Relaxed structures from a DFT study of Ga on Ge's site at the I3 (T2) stacking fault on (0001) in Ge (P63/mmc)

They can include metastable forms, forms that only their symmetry keeps from distorting, and reference structures, such as a clean host or a free molecule. Many lattices were held, and may come from another functional. Learned potentials proposed many of the starting structures, and made any amorphous part.

A periodic cell with the fault and a point defect at one site (1 Ga and 191 Ge atoms, charge -1), relaxed in r2SCAN:
192
Lattice="11.9986 -6.9274 0 0 13.8548 0 0 0 26.3789" pbc="T T T"
Ge 6 -3.463 0.023
Ge 10 -3.463 0.023
Ge 0.001 0 0.023
Ge 4 0 0.023
Ge 8 0 0.023
Ge 2.001 3.464 0.023
Ge 6 3.464 0.023
Ge 9.999 3.464 0.023
Ge 0.001 6.927 0.023
Ge 4 6.928 0.023
Ge 8 6.927 0.023
Ge 2.001 10.392 0.023
Ge 5.999 -3.463 2.493
Ge 10 -3.463 2.494
Ge 0.001 0.001 2.495
Ge 4 0.001 2.495
Ge 7.999 0 2.495
Ge 2.001 3.464 2.495
Ge 5.999 3.464 2.495
Ge 9.998 3.465 2.494
Ge 0 6.927 2.494
Ge 4 6.928 2.495
Ge 8 6.927 2.494
Ge 2.001 10.392 2.493
Ge 9.998 -5.773 3.326
Ge 3.999 -2.309 3.329
Ge 7.999 -2.31 3.326
Ge 2 1.155 3.33
Ge 5.999 1.154 3.33
Ge 9.999 1.155 3.326
Ge 0 4.618 3.329
Ge 3.999 4.618 3.33
Ge 7.998 4.618 3.329
Ge 1.998 8.083 3.326
Ge 6 8.082 3.326
Ge -0.001 11.545 3.326
Ge 9.997 -5.773 5.797
Ge 3.999 -2.306 5.8
Ge 7.999 -2.311 5.797
Ge 2 1.155 5.802
Ge 5.999 1.155 5.802
Ge 10 1.155 5.797
Ge 0.002 4.617 5.801
Ge 3.999 4.618 5.802
Ge 7.997 4.617 5.801
Ge 1.998 8.083 5.797
Ge 6 8.083 5.797
Ge -0.001 11.544 5.797
Ge 6 -3.462 6.633
Ge 10 -3.464 6.633
Ge 4 0.001 6.64
Ge 8.004 -0.002 6.627
Ge 2.001 3.464 6.64
Ge 5.999 3.464 6.64
Ge 9.999 3.464 6.633
Ge 0.001 6.928 6.633
Ge 4 6.933 6.627
Ge 7.999 6.928 6.633
Ge 11.995 6.926 6.626
Ge 2 10.393 6.632
Ge 5.998 -3.461 9.108
Ge 10 -3.465 9.108
Ge -0.001 0 9.097
Ge 3.999 0.01 9.115
Ge 7.999 0 9.097
Ge 2.008 3.459 9.115
Ge 5.99 3.459 9.115
Ge 9.996 3.463 9.108
Ge 0.002 6.926 9.108
Ge 3.999 6.928 9.097
Ge 7.997 6.926 9.108
Ge 2 10.393 9.108
Ge 3.998 -2.303 9.936
Ge 8 -2.308 9.932
Ge 1.985 1.147 9.948
Ge 6.011 1.147 9.947
Ge 9.998 1.151 9.932
Ge 0.004 4.614 9.936
Ge 3.998 4.632 9.948
Ge 7.992 4.614 9.936
Ge 11.995 4.619 9.932
Ge 2.001 8.083 9.932
Ge 5.995 8.083 9.932
Ge 9.998 8.078 9.932
Ge 4 -2.297 12.392
Ge 8.003 -2.314 12.387
Ge 2.026 1.17 12.394
Ge 5.974 1.169 12.393
Ge 10.006 1.154 12.386
Ge 0.011 4.612 12.392
Ge 4 4.589 12.393
Ge 7.99 4.613 12.392
Ge 11.996 4.613 12.386
Ge 1.998 8.087 12.387
Ge 6.003 8.087 12.386
Ge 9.993 8.082 12.387
Ge 7.999 -4.618 13.205
Ge 10.004 -1.158 13.202
Ge 1.985 -1.141 13.194
Ge 6.013 -1.141 13.194
Ge 0.005 2.289 13.194
Ga 4 2.309 13.213
Ge 7.994 2.289 13.193
Ge 2.019 5.778 13.194
Ge 5.98 5.778 13.193
Ge 9.994 5.769 13.202
Ge 0 9.236 13.205
Ge 4 9.242 13.202
Ge 7.999 -4.619 15.683
Ge 10 -1.156 15.681
Ge 1.999 -1.143 15.676
Ge 6 -1.143 15.676
Ge 0.01 2.302 15.676
Ge 3.999 2.308 15.66
Ge 7.988 2.302 15.676
Ge 2.01 5.767 15.676
Ge 5.988 5.766 15.676
Ge 9.997 5.771 15.681
Ge 0 9.236 15.683
Ge 3.999 9.237 15.681
Ge 10.004 -5.771 16.506
Ge 4 -2.304 16.5
Ge 7.995 -2.306 16.505
Ge 2.018 1.165 16.52
Ge 5.982 1.165 16.52
Ge 9.994 1.157 16.505
Ge 0.005 4.615 16.5
Ge 4 4.598 16.521
Ge 7.995 4.616 16.5
Ge 2.001 8.076 16.505
Ge 5.999 8.076 16.505
Ge 0.005 11.549 16.506
Ge 3.999 -2.306 18.955
Ge 8 -2.309 18.959
Ge 1.992 1.15 18.966
Ge 6.006 1.15 18.966
Ge 9.998 1.152 18.96
Ge 0.002 4.616 18.955
Ge 3.999 4.626 18.967
Ge 7.996 4.616 18.955
Ge 11.997 4.618 18.96
Ge 2.001 8.082 18.959
Ge 5.997 8.082 18.96
Ge 9.998 8.08 18.96
Ge 5.999 -3.463 19.786
Ge 10 -3.464 19.786
Ge 4 0.002 19.789
Ge 8.002 -0.002 19.796
Ge 2.002 3.462 19.789
Ge 5.998 3.462 19.79
Ge 9.998 3.463 19.786
Ge 0.001 6.926 19.786
Ge 4 6.93 19.796
Ge 7.998 6.926 19.786
Ge 11.996 6.925 19.796
Ge 2.001 10.392 19.786
Ge 6 -3.463 22.261
Ge 10 -3.463 22.261
Ge 4 0 22.263
Ge 8.003 -0.001 22.268
Ge 2 3.465 22.263
Ge 6.001 3.465 22.263
Ge 10 3.464 22.261
Ge 0.002 6.928 22.261
Ge 4.001 6.931 22.268
Ge 8 6.928 22.261
Ge 11.997 6.926 22.268
Ge 2.001 10.392 22.261
Ge 9.997 -5.772 23.098
Ge 4 -2.309 23.096
Ge 7.999 -2.311 23.097
Ge 1.999 1.154 23.096
Ge 6 1.154 23.096
Ge 10.001 1.155 23.097
Ge 0 4.618 23.096
Ge 4 4.619 23.096
Ge 8 4.618 23.097
Ge 1.999 8.083 23.097
Ge 6.001 8.083 23.097
Ge 0 11.544 23.097
Ge 9.998 -5.773 25.569
Ge 3.999 -2.309 25.567
Ge 7.999 -2.31 25.569
Ge 2 1.155 25.568
Ge 5.999 1.154 25.568
Ge 9.999 1.155 25.569
Ge 0 4.618 25.568
Ge 3.999 4.618 25.568
Ge 7.999 4.618 25.568
Ge 1.999 8.082 25.569
Ge 6 8.082 25.569
Ge 0 11.545 25.569

A periodic cell with the fault and a point defect at one site (1 Ga and 191 Ge atoms, charge -1), relaxed in r2SCAN:
192
Lattice="11.9986 -6.9274 0 0 13.8548 0 0 0 26.3789" pbc="T T T"
Ge 6 -3.464 0.023
Ge 9.999 -3.463 0.022
Ge 0.001 0 0.024
Ge 4 0 0.023
Ge 8 0 0.023
Ge 2 3.464 0.023
Ge 6 3.464 0.022
Ge 9.999 3.464 0.023
Ge 0.001 6.928 0.023
Ge 4 6.927 0.023
Ge 8 6.927 0.023
Ge 2.001 10.391 0.022
Ge 6.001 -3.464 2.494
Ge 9.999 -3.463 2.493
Ge 0.002 0 2.495
Ge 4 0 2.495
Ge 8 0 2.494
Ge 2.001 3.463 2.495
Ge 6.001 3.464 2.493
Ge 10 3.463 2.495
Ge 0.001 6.928 2.494
Ge 4.001 6.928 2.494
Ge 8 6.927 2.494
Ge 2.001 10.39 2.493
Ge 9.998 -5.772 3.326
Ge 7.999 -2.31 3.329
Ge 2 1.154 3.331
Ge 6 1.155 3.326
Ge 9.999 1.154 3.329
Ge -0.001 4.618 3.326
Ge 4.001 4.618 3.326
Ge 7.999 4.618 3.329
Ge 2 8.081 3.329
Ge 5.999 8.082 3.329
Ge 0.001 11.544 3.326
Ge 3.999 11.544 3.326
Ge 9.999 -5.773 5.796
Ge 4 -2.31 5.796
Ge 8.001 -2.31 5.801
Ge 2.001 1.154 5.803
Ge 6.001 1.155 5.796
Ge 10 1.154 5.802
Ge 0.001 4.618 5.797
Ge 4.001 4.618 5.796
Ge 7.999 4.618 5.801
Ge 2 8.082 5.801
Ge 6 8.082 5.801
Ge 0.001 11.544 5.796
Ge 6 -3.463 6.633
Ge 10.002 -3.464 6.634
Ge 4.007 -0.003 6.629
Ge 8 0.001 6.634
Ge 2.002 3.469 6.629
Ge 6 3.464 6.635
Ge 10.001 3.464 6.634
Ge 0.002 6.927 6.634
Ge 4.001 6.927 6.634
Ge 8.001 6.928 6.633
Ge 11.995 6.924 6.628
Ge 2.001 10.392 6.635
Ge 5.995 -3.46 9.109
Ge 10.004 -3.467 9.111
Ge 0.019 0.01 9.098
Ge 3.983 0.01 9.098
Ge 7.995 0.003 9.109
Ge 2.001 3.442 9.098
Ge 5.996 3.461 9.111
Ge 10.004 3.467 9.11
Ge 0.001 6.921 9.11
Ge 4 6.921 9.109
Ge 8.005 6.93 9.109
Ge 2 10.395 9.111
Ge 10.009 -5.778 9.938
Ge 3.998 -2.3 9.938
Ge 8 -2.31 9.932
Ge 5.99 1.15 9.938
Ge 9.999 1.154 9.93
Ge 0.009 4.611 9.938
Ge 3.99 4.611 9.938
Ge 7.998 4.618 9.932
Ge 1.999 8.082 9.932
Ge 5.999 8.081 9.93
Ge 0.001 11.555 9.938
Ge 1.999 1.153 9.964
Ge 10.005 -5.753 12.395
Ge 7.994 -2.305 12.387
Ge 11.986 -2.324 12.396
Ga 2.001 1.154 12.389
Ge 5.996 1.174 12.395
Ge 10 1.155 12.384
Ge 4.015 4.604 12.396
Ge 8.007 4.623 12.388
Ge 2.001 8.075 12.388
Ge 6 8.083 12.383
Ge 0.02 11.54 12.396
Ge 3.982 11.541 12.396
Ge 2 -1.13 13.199
Ge 5.989 -1.148 13.198
Ge 9.996 -1.149 13.201
Ge 0.023 2.295 13.199
Ge 3.978 2.296 13.2
Ge 8.006 2.309 13.201
Ge 11.996 2.303 13.202
Ge 2 5.759 13.198
Ge 6.003 5.779 13.201
Ge 10.011 5.779 13.198
Ge 4.003 9.231 13.201
Ge 7.993 9.236 13.201
Ge 8 -4.619 15.681
Ge 11.99 -4.614 15.67
Ge 5.996 -1.153 15.679
Ge 10 -1.155 15.681
Ge 4.009 2.314 15.67
Ge 7.999 2.309 15.68
Ge 2 5.768 15.679
Ge 5.998 5.772 15.68
Ge 10.002 5.774 15.679
Ge 0 9.237 15.681
Ge 4 9.236 15.68
Ge 2 12.689 15.67
Ge 10.002 -5.771 16.511
Ge 3.997 -2.308 16.511
Ge 7.998 -2.308 16.506
Ge 2.001 1.154 16.492
Ge 5.998 1.157 16.511
Ge 9.999 1.154 16.508
Ge 0 4.614 16.511
Ge 4.001 4.615 16.512
Ge 8.002 4.62 16.506
Ge 2 8.079 16.506
Ge 6 8.082 16.508
Ge 0.004 11.547 16.511
Ge 1.999 1.153 18.946
Ge 4.001 -2.311 18.962
Ge 7.999 -2.31 18.959
Ge 6 1.152 18.962
Ge 9.998 1.154 18.961
Ge 0 4.62 18.962
Ge 3.998 4.62 18.962
Ge 7.998 4.617 18.96
Ge 11.995 4.617 18.962
Ge 1.999 8.082 18.96
Ge 5.998 8.081 18.961
Ge 9.996 8.079 18.962
Ge 6.001 -3.464 19.79
Ge 10 -3.465 19.788
Ge 0.003 0.001 19.787
Ge 3.997 0.001 19.787
Ge 8 -0.001 19.791
Ge 2 3.46 19.787
Ge 5.999 3.463 19.788
Ge 9.997 3.463 19.791
Ge 0 6.928 19.791
Ge 3.999 6.928 19.791
Ge 7.998 6.926 19.791
Ge 2 10.391 19.788
Ge 6.001 -3.464 22.264
Ge 9.999 -3.463 22.262
Ge 0.001 0 22.261
Ge 4 0 22.261
Ge 8.001 0 22.264
Ge 2 3.463 22.261
Ge 6 3.464 22.263
Ge 9.999 3.463 22.264
Ge 0.001 6.928 22.264
Ge 4 6.928 22.264
Ge 7.999 6.927 22.264
Ge 2 10.391 22.262
Ge 9.999 -5.773 23.096
Ge 3.999 -2.309 23.096
Ge 7.999 -2.31 23.097
Ge 1.999 1.154 23.096
Ge 5.999 1.154 23.096
Ge 9.999 1.154 23.098
Ge 0 4.618 23.096
Ge 3.999 4.618 23.096
Ge 7.999 4.618 23.097
Ge 2 8.082 23.097
Ge 5.999 8.082 23.098
Ge 0 11.545 23.096
Ge 9.999 -5.773 25.568
Ge 3.999 -2.309 25.568
Ge 7.999 -2.31 25.568
Ge 1.999 1.154 25.568
Ge 5.999 1.154 25.568
Ge 9.999 1.154 25.569
Ge 0 4.618 25.568
Ge 3.999 4.618 25.568
Ge 7.999 4.618 25.568
Ge 2 8.081 25.568
Ge 5.999 8.081 25.569
Ge 0 11.545 25.568

A periodic cell with the fault and a point defect at one site (1 Ga and 191 Ge atoms, charge -1), relaxed in r2SCAN:
192
Lattice="11.9986 -6.9274 0 0 13.8548 0 0 0 26.3789" pbc="T T T"
Ge 6.001 -3.463 0.025
Ge 10 -3.463 0.024
Ge 0.002 0.001 0.028
Ge 4 0.001 0.028
Ge 8 0 0.025
Ge 2.001 3.464 0.028
Ge 6.001 3.464 0.024
Ge 10 3.464 0.025
Ge 0.002 6.928 0.025
Ge 4.001 6.928 0.025
Ge 8 6.927 0.025
Ge 2.001 10.391 0.024
Ge 6.001 -3.463 2.496
Ge 10 -3.463 2.495
Ge 0.003 0.002 2.5
Ge 3.999 0.002 2.5
Ge 8 0 2.496
Ge 2.001 3.461 2.5
Ge 6.001 3.464 2.495
Ge 9.999 3.464 2.496
Ge 0.002 6.928 2.496
Ge 4 6.928 2.496
Ge 8 6.927 2.496
Ge 2.001 10.391 2.495
Ge 9.998 -5.772 3.328
Ge 8 -2.31 3.33
Ge 2 1.154 3.344
Ge 6.001 1.155 3.328
Ge 9.999 1.154 3.329
Ge -0.001 4.619 3.328
Ge 4.001 4.619 3.328
Ge 7.999 4.618 3.331
Ge 2 8.082 3.331
Ge 6 8.082 3.329
Ge 0 11.544 3.328
Ge 4 11.544 3.328
Ge 10.002 -5.775 5.798
Ge 4.001 -2.306 5.798
Ge 8.002 -2.31 5.803
Ge 2 1.154 5.818
Ge 5.997 1.152 5.798
Ge 9.999 1.154 5.801
Ge 0.004 4.617 5.798
Ge 3.997 4.617 5.798
Ge 7.997 4.617 5.804
Ge 2 8.084 5.803
Ge 6 8.082 5.801
Ge 0 11.549 5.798
Ge 6 -3.463 6.632
Ge 10.003 -3.465 6.634
Ge 4.01 -0.005 6.643
Ge 8 0.001 6.632
Ge 2.001 3.474 6.643
Ge 5.998 3.462 6.634
Ge 10.001 3.464 6.632
Ge 0.001 6.927 6.632
Ge 4.001 6.927 6.632
Ge 8.001 6.929 6.632
Ge 11.991 6.923 6.643
Ge 2.001 10.395 6.634
Ge 10.01 -3.471 9.111
Ge 0.021 0.011 9.111
Ge 3.977 0.013 9.111
Ge 8.005 0 9.108
Ge 11.995 0.005 9.109
Ge 2 3.436 9.111
Ge 5.988 3.457 9.111
Ge 9.995 3.457 9.109
Ge 4.002 6.932 9.108
Ge 7.992 6.927 9.109
Ge 2 10.403 9.111
Ge 6.003 10.385 9.108
Ge 4.013 -2.296 9.914
Ge 8.005 -2.314 9.922
Ge 5.993 1.135 9.914
Ga 1.997 1.152 9.921
Ge 9.998 1.154 9.926
Ge 0.019 4.622 9.914
Ge 3.979 4.622 9.914
Ge 7.992 4.614 9.922
Ge 11.984 4.63 9.914
Ge 1.999 8.088 9.922
Ge 5.998 8.081 9.926
Ge 10.002 8.062 9.914
Ge 2 1.154 12.346
Ge 10.009 -5.768 12.372
Ge 3.992 -2.303 12.372
Ge 7.999 -2.309 12.377
Ge 5.99 1.159 12.372
Ge 9.999 1.155 12.38
Ge 0.002 4.607 12.372
Ge 3.999 4.607 12.372
Ge 8.001 4.619 12.378
Ge 2 8.081 12.377
Ge 6 8.082 12.379
Ge 0.01 11.552 12.372
Ge 8.004 -4.621 13.2
Ge 5.996 -1.153 13.199
Ge 10.004 -1.158 13.2
Ge 2 -1.135 13.213
Ge 0.018 2.298 13.213
Ge 3.981 2.298 13.213
Ge 7.994 2.306 13.2
Ge 2 5.768 13.199
Ge 5.994 5.769 13.2
Ge 10.003 5.775 13.199
Ge 0 9.242 13.2
Ge 3.999 9.242 13.2
Ge 8 -4.619 15.679
Ge 11.994 -4.616 15.685
Ge 5.999 -1.154 15.678
Ge 10 -1.155 15.679
Ge 4.005 2.312 15.685
Ge 7.998 2.309 15.679
Ge 2 5.771 15.678
Ge 5.999 5.772 15.679
Ge 10 5.773 15.678
Ge 0 9.237 15.679
Ge 3.999 9.237 15.679
Ge 2 12.694 15.685
Ge 9.999 -5.773 16.513
Ge 4.001 -2.31 16.513
Ge 7.999 -2.309 16.508
Ge 2.001 1.155 16.505
Ge 6.001 1.154 16.513
Ge 9.999 1.155 16.508
Ge 0.001 4.619 16.513
Ge 4.001 4.619 16.513
Ge 8.001 4.619 16.508
Ge 2.001 8.081 16.508
Ge 6 8.082 16.507
Ge 0 11.545 16.513
Ge 4.001 -2.31 18.964
Ge 7.999 -2.31 18.961
Ge 1.999 1.154 18.958
Ge 6 1.153 18.964
Ge 9.998 1.154 18.961
Ge 0 4.62 18.964
Ge 3.998 4.62 18.964
Ge 7.998 4.618 18.961
Ge 11.996 4.617 18.964
Ge 1.999 8.082 18.961
Ge 5.999 8.081 18.961
Ge 9.997 8.08 18.964
Ge 6.001 -3.464 19.792
Ge 10 -3.464 19.791
Ge 0.001 0 19.791
Ge 3.999 0 19.791
Ge 8.001 -0.001 19.792
Ge 2 3.463 19.791
Ge 5.999 3.463 19.791
Ge 9.998 3.463 19.792
Ge 0 6.929 19.792
Ge 4 6.929 19.792
Ge 7.998 6.927 19.792
Ge 2 10.391 19.791
Ge 6.001 -3.463 22.266
Ge 10 -3.463 22.265
Ge 0.001 0.001 22.265
Ge 4.001 0.001 22.265
Ge 8.001 0 22.266
Ge 2.001 3.464 22.265
Ge 6 3.464 22.265
Ge 10 3.464 22.266
Ge 0.001 6.929 22.266
Ge 4.001 6.928 22.266
Ge 8 6.928 22.266
Ge 2.001 10.392 22.265
Ge 9.999 -5.773 23.099
Ge 4 -2.309 23.099
Ge 8 -2.309 23.099
Ge 2 1.155 23.1
Ge 5.999 1.154 23.099
Ge 9.999 1.155 23.1
Ge 0.001 4.618 23.099
Ge 4 4.618 23.099
Ge 7.999 4.618 23.099
Ge 2 8.082 23.099
Ge 6 8.082 23.099
Ge 0 11.546 23.099
Ge 10 -5.773 25.571
Ge 4 -2.308 25.571
Ge 8 -2.309 25.57
Ge 2 1.155 25.571
Ge 5.999 1.154 25.571
Ge 9.999 1.154 25.571
Ge 0.001 4.618 25.571
Ge 3.999 4.618 25.571
Ge 7.999 4.618 25.57
Ge 2 8.082 25.57
Ge 6 8.082 25.571
Ge 0 11.546 25.571

A periodic cell with the fault and a point defect at one site (1 Ga and 191 Ge atoms, charge -1), relaxed in r2SCAN:
192
Lattice="11.9986 -6.9274 0 0 13.8548 0 0 0 26.3789" pbc="T T T"
Ge 6 -3.463 0.027
Ge 10 -3.461 0.023
Ge 0.001 0 0.027
Ge 4.002 -0.001 0.023
Ge 8 0.001 0.026
Ge 2.001 3.466 0.023
Ge 6.001 3.464 0.027
Ge 9.998 3.464 0.023
Ge 0.001 6.927 0.027
Ge 4.001 6.928 0.026
Ge 7.999 6.927 0.023
Ge 2.003 10.391 0.023
Ge 5.999 -3.462 2.5
Ge 10 -3.462 2.494
Ge 0.001 0 2.498
Ge 4.001 0 2.493
Ge 8 0 2.499
Ge 2.001 3.465 2.493
Ge 6.002 3.465 2.5
Ge 9.999 3.464 2.493
Ge 0.001 6.926 2.5
Ge 4.001 6.928 2.499
Ge 8 6.927 2.494
Ge 2.002 10.391 2.493
Ge 9.994 -5.77 3.324
Ge 3.998 -2.308 3.334
Ge 8 -2.31 3.331
Ge 2.005 1.157 3.324
Ge 5.999 1.154 3.331
Ge 9.999 1.155 3.331
Ge 0 4.616 3.334
Ge 3.999 4.618 3.331
Ge 8.001 4.619 3.334
Ge 2 8.083 3.331
Ge 6 8.082 3.33
Ge 0 11.54 3.324
Ge 10.017 -5.783 5.79
Ge 3.995 -2.306 5.809
Ge 8.004 -2.312 5.804
Ge 1.982 1.144 5.79
Ge 5.995 1.152 5.804
Ge 9.999 1.16 5.804
Ge 0 4.613 5.809
Ge 3.995 4.615 5.804
Ge 8.004 4.621 5.809
Ge 2 8.088 5.804
Ge 6.005 8.079 5.804
Ge 0 11.567 5.789
Ge 5.999 -3.462 6.631
Ge 10 -3.475 6.637
Ge 3.99 0.007 6.637
Ge 8 0.001 6.631
Ge 2.002 3.452 6.637
Ge 6.002 3.465 6.631
Ge 10.011 3.47 6.637
Ge 0.001 6.927 6.631
Ge 4.001 6.928 6.631
Ge 8.01 6.934 6.637
Ge 1.99 10.398 6.637
Ge 0.001 0.001 6.658
Ge 5.993 -3.46 9.107
Ge 9.984 -3.478 9.116
Ga 0 0 9.103
Ge 3.995 0.02 9.116
Ge 7.999 0 9.106
Ge 2.014 3.45 9.116
Ge 6.005 3.467 9.107
Ge 10.018 3.458 9.116
Ge 0 6.92 9.107
Ge 4 6.927 9.106
Ge 8.004 6.947 9.116
Ge 1.98 10.386 9.116
Ge 3.988 -2.303 9.916
Ge 7.995 -2.305 9.922
Ge 1.975 1.14 9.918
Ge 9.996 1.149 9.923
Ge 6.004 1.155 9.923
Ge -0.001 4.605 9.917
Ge 4.002 4.623 9.922
Ge 8.009 4.624 9.917
Ge 11.997 4.646 9.918
Ge 2.001 8.076 9.922
Ge 5.993 8.082 9.923
Ge 10.022 8.067 9.917
Ge 9.987 -5.765 12.364
Ge 3.995 -2.306 12.373
Ge 7.997 -2.31 12.377
Ge 2.013 1.162 12.364
Ge 6 1.158 12.377
Ge 10.003 1.153 12.378
Ge 0.001 4.612 12.373
Ge 4.003 4.617 12.377
Ge 8.005 4.622 12.373
Ge 1.998 8.081 12.377
Ge 6 8.086 12.377
Ge 0.001 11.531 12.364
Ge 7.998 -4.618 13.214
Ge 1.991 -1.15 13.195
Ge 5.997 -1.153 13.201
Ge 9.999 -1.157 13.201
Ge 0 2.299 13.195
Ge 4.001 2.31 13.214
Ge 8.001 2.31 13.201
Ge 2 5.77 13.201
Ge 6.002 5.774 13.201
Ge 10.007 5.778 13.196
Ge 0 9.235 13.214
Ge 3.997 9.238 13.201
Ge 7.995 -4.616 15.687
Ge 1.999 -1.155 15.673
Ge 5.998 -1.154 15.679
Ge 9.999 -1.156 15.68
Ge 0 2.308 15.674
Ge 4.004 2.311 15.687
Ge 8 2.309 15.679
Ge 2 5.771 15.679
Ge 6 5.773 15.679
Ge 9.999 5.773 15.674
Ge 0 9.231 15.687
Ge 3.998 9.237 15.679
Ge 10 -5.773 16.507
Ge 3.998 -2.308 16.508
Ge 7.999 -2.307 16.512
Ge 2 1.155 16.507
Ge 6.002 1.154 16.512
Ge 9.998 1.153 16.512
Ge 0.001 4.616 16.508
Ge 4.001 4.62 16.512
Ge 8.002 4.62 16.508
Ge 2.002 8.08 16.512
Ge 5.998 8.082 16.512
Ge 0.001 11.546 16.507
Ge 9.998 -5.774 18.96
Ge 3.998 -2.31 18.961
Ge 7.998 -2.308 18.963
Ge 1.998 1.154 18.96
Ge 6 1.153 18.963
Ge 9.996 1.153 18.963
Ge -0.001 4.617 18.961
Ge 3.999 4.619 18.963
Ge 7.999 4.618 18.961
Ge 2 8.081 18.963
Ge 5.997 8.08 18.963
Ge -0.001 11.545 18.96
Ge 5.999 -3.464 19.79
Ge 9.999 -3.464 19.79
Ge 0 0 19.791
Ge 3.999 0 19.79
Ge 7.999 0 19.795
Ge 2 3.463 19.79
Ge 5.999 3.463 19.79
Ge 9.999 3.464 19.79
Ge 0 6.927 19.79
Ge 3.999 6.927 19.795
Ge 7.999 6.928 19.79
Ge 1.999 10.391 19.79
Ge 6 -3.463 22.264
Ge 9.999 -3.464 22.265
Ge 0.001 0 22.266
Ge 4 0.001 22.265
Ge 8 0 22.267
Ge 2.001 3.464 22.265
Ge 6.001 3.464 22.264
Ge 10 3.464 22.265
Ge 0.001 6.928 22.264
Ge 4 6.928 22.267
Ge 8 6.928 22.265
Ge 2 10.391 22.265
Ge 9.999 -5.773 23.1
Ge 4 -2.309 23.097
Ge 7.998 -2.31 23.099
Ge 2 1.155 23.099
Ge 5.999 1.155 23.099
Ge 9.999 1.154 23.099
Ge 0 4.618 23.097
Ge 4 4.618 23.099
Ge 7.999 4.618 23.097
Ge 1.999 8.081 23.099
Ge 5.999 8.083 23.099
Ge 0 11.545 23.099
Ge 9.999 -5.773 25.571
Ge 4 -2.31 25.568
Ge 7.998 -2.309 25.571
Ge 2 1.154 25.571
Ge 6 1.155 25.571
Ge 9.999 1.154 25.571
Ge 0 4.619 25.568
Ge 4 4.618 25.571
Ge 7.999 4.618 25.568
Ge 2 8.081 25.571
Ge 5.999 8.083 25.571
Ge 0 11.546 25.571
